Relaxed structures from a DFT study of a regular Ga-O bond near the interface of amorphous HfO2 on amorphous InGa3Zn2O8

They can include metastable forms and reference structures, such as a clean host or a free molecule. Learned potentials proposed many of the starting structures, and made any amorphous part.

A reaction's end (Ga30H2Hf40In10O160Zn20), relaxed in HSE06:
262
Lattice="11 0 0 0 11 0 0 0 25.96" pbc="T T T"
O 6.243 8.41 0.013
Ga 0.856 4.846 0.163
O 0.636 1.345 0.402
Ga 1.788 9.371 0.562
O 4.495 5.75 0.738
O 4.28 10.994 0.664
O 10.266 5.849 0.928
O 0.453 8.12 0.854
O 3.419 8.464 0.908
Zn 4.765 1.893 0.995
In 9.754 2.447 1.108
O 7.716 9.968 1.281
O 1.813 5.522 1.647
Zn 7.296 0.853 1.681
O 7.172 5.854 1.7
Zn 7.065 7.973 1.77
In 9.782 9.803 1.818
O 1.046 10.383 1.958
Ga 1.405 1.299 2.146
O 6.217 2.629 2.14
Zn 5.691 4.584 2.075
Ga 4.489 9.78 2.089
O 3.152 2.036 2.19
Ga 0.499 6.78 2.251
O 8.995 7.784 2.348
O 0.589 3.036 2.395
In 3.453 6.77 2.45
O 9.346 0.858 2.466
Ga 8.883 5.63 2.532
O 8.908 3.74 2.554
Zn 2.606 3.854 2.697
O 5.206 8.085 2.854
O 5.771 0.059 2.964
O 1.712 7.855 3.133
O 4.211 4.92 3.369
O 10.585 5.806 3.537
O 3.343 10.173 3.482
Zn 7.546 2.887 3.612
Zn 4.047 1.018 3.709
Ga 1.509 9.66 3.726
Ga 0.141 4.08 3.88
O 10.28 9.646 3.968
O 1.164 0.766 4.083
O 8.181 6.061 4.298
In 10.078 0.794 4.494
In 9.029 7.973 4.489
Ga 6.739 10.664 4.451
O 1.875 4.288 4.563
Ga 5.426 7.893 4.705
O 7.077 8.9 4.678
O 8.015 0.978 4.927
O 3.458 6.91 4.877
O 10.239 2.97 5.032
O 6.598 3.585 5.088
Ga 3.438 5.068 5.155
O 3.674 1.983 5.274
Ga 7.204 5.212 5.55
O 1.592 9.304 5.576
O 5.886 6.458 5.712
O 5.851 0.262 5.946
In 1.889 1.286 6.012
Ga 2.743 8.035 6.117
Zn 5.054 2.933 6.163
O 4.553 8.711 6.322
O 9.711 7.922 6.446
O 10.791 0.343 6.551
Ga 7.429 1.127 6.742
Zn 10.999 9.338 6.68
Ga 10.429 3.419 6.796
O 4.056 4.554 6.831
Ga 4.718 10.403 7.077
O 1.029 2.657 7.321
O 7.931 5.211 7.269
O 10.524 5.164 7.282
O 3.007 0.029 7.369
Zn 5.632 7.252 7.408
O 6.308 2.343 7.56
O 9.071 2.353 7.568
Ga 9.11 6.633 7.609
O 2.03 7.438 7.697
O 8.289 10.793 7.766
Ga 9.896 0.675 8.183
O 7.383 7.673 8.213
Zn 0.914 5.905 8.265
O 5.761 10.423 8.568
In 7.668 3.636 8.672
O 0.4 9.826 8.654
Ga 4.191 4.691 8.77
Ga 7.424 9.445 8.819
O 4.526 6.685 8.89
Ga 2.188 10.369 8.886
Zn 1.765 2.68 9.023
O 3.759 2.891 9.136
Zn 5.473 1.538 9.159
O 10.189 6.92 9.2
Ga 2.826 7.411 9.434
O 5.995 4.668 9.545
O 2.352 5.481 9.59
O 3.435 9.198 9.563
O 1.951 0.8 9.972
O 9.912 1.026 10.017
Ga 10.707 8.714 10
O 7.165 2.088 10.083
O 8.931 9.378 10.091
In 6.318 6.671 10.168
O 8.828 4.204 10.438
O 6.399 8.865 10.45
O 1.32 7.843 10.593
Ga 9.547 5.894 10.668
Ga 4.836 9.9 10.662
O 4.825 0.715 10.75
O 1.113 3.177 10.761
Ga 8.312 0.979 10.985
Zn 0.482 0.466 11.132
O 8.153 6.932 11.124
In 3.334 2.026 11.182
Ga 1.84 4.832 11.417
Zn 7.247 3.485 11.576
O 3.546 4.054 11.65
Ga 7.928 8.884 11.634
O 10.941 5.329 11.71
O 0.076 9.611 11.832
O 5.159 6.659 11.893
In 10.307 3.145 12.035
O 7.651 10.753 12.169
O 4.475 9.366 12.364
O 8.422 2.128 12.478
Ga 4.746 5.047 12.529
Ga 1.13 8.043 12.486
O 0.071 1.305 12.845
O 2.1 6.338 12.803
O 2.883 1.004 12.929
O 6.173 4.013 13
H 7.987 6.134 13.052
Zn 5.691 8.097 13.176
O 1.352 3.779 13.321
O 7.585 8.375 13.331
O 10.595 7.419 13.425
Zn 10.419 10.426 13.46
H 8.053 5.612 13.587
Zn 3.437 10.237 13.618
O 9.807 4.106 13.875
Hf 0.248 5.529 13.889
O 2.117 8.614 14.046
Hf 7.431 0.783 14.086
Hf 1.653 2.021 14.09
O 4.291 5.241 14.363
Zn 8.914 7.546 14.477
Hf 3.189 6.928 14.696
O 8.934 10.663 14.703
O 5.765 1.984 14.753
O 4.937 7.927 14.957
Hf 5.664 3.963 15.084
O 0.487 10.674 15.085
O 8.52 2.094 15.335
O 6.144 10.585 15.273
O 1.668 5.689 15.358
O 3.128 2.498 15.502
O 3.277 10.593 15.515
O 7.29 4.961 15.627
O 10.077 5.907 15.633
O 0.527 2.082 15.776
Hf 9.129 4.051 15.831
Hf 9.98 0.802 16.095
Hf 4.631 0.931 16.132
O 7.982 7.88 16.127
Hf 1.585 9.414 16.165
Hf 6.179 8.821 16.424
O 2.746 7.662 16.595
O 0.014 8.063 16.737
O 10.969 4.048 17.046
O 5.386 3.928 17.081
Hf 0.668 6.146 17.077
Hf 1.866 2.944 17.169
O 10.08 10.345 17.503
O 5.974 1.175 17.626
O 5.509 7.148 17.557
O 8.458 4.237 17.749
Hf 9.14 8.447 17.743
Hf 6.845 5.558 17.829
O 3.513 1.811 17.883
O 9.57 1.804 17.871
O 7.48 9.628 17.917
O 4.934 9.687 17.885
O 2.153 10.058 17.905
O 2.175 4.795 18.007
Hf 3.701 8.043 18.437
O 1.081 1.749 18.589
O 8.245 6.8 18.681
Hf 5.282 2.786 18.827
Hf 10.082 3.61 18.914
O 10.765 5.72 18.915
O 1.68 7.481 18.999
Hf 10.088 0.388 19.246
Hf 6.421 10.898 19.213
Hf 2.686 0.455 19.324
O 6.124 4.69 19.468
O 10.14 8.389 19.549
O 3.852 6.392 19.654
O 6.924 2.053 19.814
Hf 1.791 5.592 19.92
O 4.638 0.905 19.988
O 3.29 9.383 20.089
O 8.372 10.772 20.102
O 0.784 10.745 20.177
O 0.753 3.866 20.331
O 8.895 4.49 20.303
O 9.897 2.041 20.447
O 4.186 3.414 20.443
Hf 9.462 6.476 20.452
Hf 0.968 8.734 20.507
O 6.143 9.723 20.918
O 2.379 1.553 21.142
Hf 4.733 5.301 21.195
Hf 7.573 3.268 21.274
O 0.411 6.76 21.272
O 8.058 7.665 21.325
Hf 0.58 2.248 21.523
O 2.663 5.585 21.747
Hf 8.101 9.611 21.795
Hf 4.381 9.035 21.872
O 10.265 9.444 21.93
Hf 4.211 1.988 22.011
O 6.626 4.907 22.005
O 5.278 7.166 22.008
O 2.283 8.423 22.136
O 6.217 2.147 22.515
O 9.124 5.726 22.518
O 4.255 10.95 22.536
O 8.691 2.788 22.902
O 4.229 3.956 22.906
Hf 7.22 6.682 22.958
O 0.493 3.436 23.12
Hf 1.63 6.759 23.072
O 0.426 0.917 23.238
O 7.122 8.729 23.446
O 8.664 10.73 23.476
Hf 10.656 10.134 23.73
Hf 9.684 4.319 23.818
O 3.171 1.697 24.022
O 0.352 8.203 23.98
O 4.244 8.912 24.019
Hf 7.097 2.226 24.409
O 3.087 6.347 24.412
O 0.291 5.781 24.492
O 5.771 5.969 24.474
Hf 3.931 10.85 24.567
O 6.09 0.32 24.712
Hf 1.276 2.154 24.675
Hf 4.133 4.483 24.782
O 8.408 6.742 24.763
O 8.023 3.991 24.975
O 1.924 10.314 24.973
Hf 7.49 9.924 25.118
O 5.419 3.018 25.41
Hf 10.182 7.354 25.383
Hf 4.607 7.453 25.366
O 10.666 3.488 25.518
O 2.321 3.813 25.465
O 9.6 9.424 25.482
Zn 7.226 5.52 25.793
O 8.222 1.368 25.895

A reaction's end (Ga30H2Hf40In10O160Zn20), relaxed in HSE06:
262
Lattice="11 0 0 0 11 0 0 0 25.96" pbc="T T T"
Ga 0.845 4.846 0.166
O 0.613 1.326 0.385
Ga 1.787 9.345 0.553
O 4.491 5.742 0.718
O 4.282 10.978 0.661
O 0.512 8.041 0.812
O 10.245 5.831 0.933
O 3.427 8.453 0.901
Zn 4.743 1.881 0.992
In 9.729 2.426 1.096
O 7.674 9.967 1.296
Zn 7.263 0.845 1.701
O 1.802 5.496 1.654
O 7.159 5.841 1.694
Zn 7.054 7.954 1.766
In 9.748 9.812 1.817
O 1.002 10.349 1.935
Ga 1.372 1.27 2.14
O 6.203 2.598 2.135
Zn 5.694 4.56 2.084
Ga 4.476 9.766 2.095
O 3.124 2.006 2.184
Ga 0.48 6.751 2.255
O 8.999 7.783 2.317
O 0.563 3.004 2.388
In 3.437 6.759 2.428
O 9.316 0.85 2.471
O 8.871 3.706 2.54
Ga 8.872 5.589 2.515
Zn 2.587 3.83 2.673
O 5.195 8.067 2.844
O 5.733 0.042 3.003
O 1.685 7.83 3.136
O 4.198 4.905 3.343
O 10.563 5.763 3.532
O 3.299 10.144 3.461
Zn 7.542 2.832 3.622
Zn 4 0.989 3.709
Ga 1.466 9.633 3.72
Ga 0.133 4.041 3.885
O 10.256 9.626 3.955
O 1.138 0.72 4.077
O 8.15 6.046 4.263
In 10.052 0.747 4.508
O 1.871 4.258 4.534
In 8.999 7.958 4.461
Ga 6.694 10.645 4.494
Ga 5.403 7.867 4.694
O 7.053 8.879 4.677
O 7.985 0.956 4.939
O 3.45 6.899 4.862
O 10.219 2.904 5.007
O 6.548 3.557 5.055
Ga 3.424 5.053 5.122
O 3.655 1.894 5.311
Ga 7.178 5.177 5.51
O 1.563 9.286 5.576
O 5.877 6.432 5.7
O 5.85 0.216 6.025
In 1.873 1.163 6.031
Ga 2.733 8.026 6.107
Zn 5.037 2.882 6.164
O 4.539 8.695 6.312
O 9.677 7.881 6.412
O 10.775 0.262 6.578
Zn 10.998 9.252 6.744
Ga 7.433 1.109 6.772
Ga 10.428 3.324 6.774
O 4.034 4.522 6.783
O 10.617 5.098 7.109
Ga 4.702 10.361 7.147
O 7.989 5.13 7.186
O 1.023 2.575 7.309
Zn 5.624 7.246 7.382
O 2.972 10.939 7.41
Ga 9.221 6.475 7.486
O 6.314 2.332 7.577
O 9.063 2.279 7.563
O 1.992 7.436 7.681
O 8.259 10.732 7.765
Ga 9.874 0.575 8.213
Zn 0.926 5.845 8.215
O 7.329 7.577 8.287
O 5.735 10.271 8.645
In 7.716 3.643 8.678
Ga 4.177 4.693 8.697
O 0.322 9.728 8.736
O 4.464 6.686 8.835
Ga 7.419 9.367 8.805
Ga 2.115 10.296 8.927
Zn 1.756 2.638 9.007
O 3.734 2.918 9.123
O 10.176 6.786 9.075
Zn 5.423 1.743 9.221
O 5.985 4.696 9.398
Ga 2.794 7.397 9.425
O 2.344 5.451 9.555
O 3.405 9.176 9.606
O 1.891 0.77 9.952
O 9.842 0.992 10.032
In 6.221 6.664 10.114
Ga 10.63 8.54 10.12
O 8.875 9.344 10.089
O 7.11 2.25 10.166
O 9.093 4.14 10.313
O 6.435 8.786 10.522
O 1.353 7.791 10.62
Ga 4.866 9.92 10.583
O 4.764 0.74 10.677
Ga 9.655 5.929 10.705
O 1.222 3.131 10.794
Ga 8.269 1.149 11.016
Zn 0.424 0.421 11.109
In 3.252 2.008 11.207
H 9.878 7.506 11.342
Ga 1.9 4.841 11.375
O 7.856 6.068 11.375
Zn 7.479 3.801 11.637
O 3.566 4.033 11.691
O 0.057 5.281 11.747
Ga 7.906 9.146 11.658
O 5.057 6.665 11.857
O 0.126 9.62 11.891
In 10.392 3.174 12.061
H 7.808 6.707 12.148
O 7.618 10.872 12.209
O 4.663 9.477 12.357
O 8.435 2.233 12.521
Ga 4.759 5.044 12.546
Ga 1.179 8.053 12.501
O 0.05 1.304 12.82
O 2.156 6.328 12.85
O 2.885 0.967 12.953
O 6.256 4.122 13.034
O 7.726 7.999 13.044
Zn 5.716 8.062 13.112
O 1.324 3.693 13.422
Zn 10.464 10.45 13.489
O 10.736 7.441 13.562
Zn 3.535 10.236 13.608
O 9.743 4.249 13.84
Hf 0.335 5.517 13.912
O 2.207 8.652 14.027
Hf 7.436 0.917 14.126
Hf 1.614 1.908 14.144
O 4.32 5.257 14.391
Zn 9.053 7.582 14.515
Hf 3.235 6.953 14.707
O 8.952 10.737 14.68
O 5.757 2.063 14.766
O 5.017 7.95 14.914
Hf 5.753 4.054 15.084
O 0.57 10.8 15.083
O 6.187 10.651 15.276
O 8.51 2.176 15.367
O 1.728 5.713 15.407
O 3.074 2.447 15.535
O 3.354 10.59 15.52
O 7.339 5.101 15.641
O 10.126 5.969 15.666
O 0.452 2.171 15.805
Hf 9.159 4.145 15.827
O 8.029 8.041 16.041
Hf 9.967 0.86 16.119
Hf 4.622 1.001 16.14
Hf 1.637 9.467 16.155
Hf 6.191 8.884 16.425
O 2.8 7.725 16.594
O 0.057 8.131 16.727
O 5.434 3.958 17.078
O 10.981 4.115 17.07
Hf 0.706 6.21 17.101
Hf 1.853 2.99 17.177
O 5.537 7.182 17.539
O 10.09 10.392 17.504
O 5.966 1.2 17.637
O 8.459 4.26 17.739
Hf 9.163 8.497 17.73
Hf 6.854 5.586 17.846
O 9.551 1.83 17.898
O 3.518 1.874 17.91
O 4.957 9.705 17.922
O 7.492 9.656 17.933
O 2.163 10.133 17.889
O 2.197 4.828 18.029
Hf 3.729 8.062 18.447
O 1.071 1.794 18.593
O 8.271 6.843 18.637
Hf 5.288 2.822 18.835
Hf 10.078 3.64 18.914
O 10.776 5.759 18.923
O 1.692 7.504 18.979
Hf 6.415 10.923 19.231
Hf 10.081 0.413 19.266
Hf 2.68 0.505 19.333
O 6.114 4.726 19.478
O 10.156 8.434 19.537
O 3.867 6.429 19.672
O 6.924 2.076 19.82
Hf 1.795 5.616 19.929
O 4.635 0.928 20.003
O 3.273 9.404 20.088
O 8.368 10.799 20.12
O 0.79 10.774 20.175
O 0.741 3.903 20.341
O 8.874 4.524 20.276
O 4.188 3.437 20.449
Hf 9.475 6.503 20.441
O 9.884 2.073 20.463
Hf 0.985 8.764 20.504
O 6.145 9.746 20.94
O 2.367 1.598 21.148
Hf 4.738 5.316 21.209
Hf 7.593 3.279 21.282
O 0.419 6.796 21.264
O 8.06 7.684 21.307
Hf 0.567 2.291 21.541
O 2.664 5.604 21.753
Hf 8.111 9.625 21.806
Hf 4.374 9.048 21.872
O 10.271 9.476 21.929
Hf 4.208 2.005 22.015
O 6.631 4.911 22.011
O 5.292 7.184 22.013
O 2.283 8.441 22.146
O 6.219 2.154 22.511
O 9.14 5.727 22.474
O 4.227 10.962 22.532
O 8.687 2.819 22.922
O 4.227 3.967 22.91
Hf 7.237 6.686 22.944
O 0.468 3.465 23.138
Hf 1.624 6.773 23.077
O 0.426 0.931 23.236
O 7.186 8.715 23.473
O 8.671 10.747 23.492
Hf 10.659 10.148 23.74
Hf 9.651 4.369 23.857
O 3.157 1.704 24.031
O 0.317 8.201 23.963
O 4.264 8.921 24.013
Hf 7.088 2.215 24.408
O 3.088 6.359 24.406
O 0.297 5.788 24.503
O 5.775 5.967 24.46
Hf 3.914 10.855 24.564
O 6.067 0.315 24.69
Hf 1.257 2.171 24.676
O 8.452 6.609 24.729
Hf 4.125 4.485 24.792
O 8.016 3.946 25.029
O 1.915 10.289 24.963
Hf 7.486 9.953 25.136
O 5.405 3.01 25.409
Hf 10.176 7.354 25.39
Hf 4.62 7.454 25.352
O 10.655 3.488 25.526
O 2.313 3.817 25.47
O 9.595 9.412 25.508
Zn 7.195 5.494 25.791
O 8.201 1.307 25.882
O 6.273 8.386 25.953
